Relaxed crystal structures

Ra6VO8 (Fm-3m), relaxed in r2SCAN:
{"group": "Fm-3m", "cell": {"a": 10.947}, "sites": [["Ra", "24d", 0, 0.25, 0.25], ["V", "4a", 0, 0, 0], ["O", "8c", 0.25, 0.25, 0.25], ["O", "24e", 0.1774, 0, 0]]}

Sr6VO8 (Fm-3m), relaxed in r2SCAN:
{"group": "Fm-3m", "cell": {"a": 10.004}, "sites": [["Sr", "24d", 0, 0.25, 0.25], ["V", "4a", 0, 0, 0], ["O", "8c", 0.25, 0.25, 0.25], ["O", "24e", 0.2021, 0, 0]]}

Sr6GeO8 (Fm-3m), relaxed in r2SCAN:
{"group": "Fm-3m", "cell": {"a": 10.017}, "sites": [["Sr", "24d", 0, 0.25, 0.25], ["Ge", "4a", 0, 0, 0], ["O", "8c", 0.25, 0.25, 0.25], ["O", "24e", 0.1994, 0, 0]]}

Ba6VO8 (Fm-3m), relaxed in r2SCAN:
{"group": "Fm-3m", "cell": {"a": 10.635}, "sites": [["Ba", "24d", 0, 0.25, 0.25], ["V", "4a", 0, 0, 0], ["O", "8c", 0.25, 0.25, 0.25], ["O", "24e", 0.1922, 0, 0]]}

Ca6VO8 (Fm-3m), relaxed in r2SCAN:
{"group": "Fm-3m", "cell": {"a": 9.392}, "sites": [["Ca", "24d", 0, 0.25, 0.25], ["V", "4a", 0, 0, 0], ["O", "8c", 0.25, 0.25, 0.25], ["O", "24e", 0.2119, 0, 0]]}

Sr6MnO8 (Fm-3m), relaxed in r2SCAN:
{"group": "Fm-3m", "cell": {"a": 9.988}, "sites": [["Sr", "24d", 0, 0.25, 0.25], ["Mn", "4a", 0, 0, 0], ["O", "8c", 0.25, 0.25, 0.25], ["O", "24e", 0.2004, 0, 0]]}

Sr6SnO8 (Fm-3m), relaxed in r2SCAN:
{"group": "Fm-3m", "cell": {"a": 10.135}, "sites": [["Sr", "24d", 0, 0.25, 0.25], ["Sn", "4a", 0, 0, 0], ["O", "8c", 0.25, 0.25, 0.25], ["O", "24e", 0.2105, 0, 0]]}

Ca6SnO8 (Fm-3m), relaxed in r2SCAN:
{"group": "Fm-3m", "cell": {"a": 9.521}, "sites": [["Ca", "24d", 0, 0.25, 0.25], ["Sn", "4a", 0, 0, 0], ["O", "8c", 0.25, 0.25, 0.25], ["O", "24e", 0.2208, 0, 0]]}
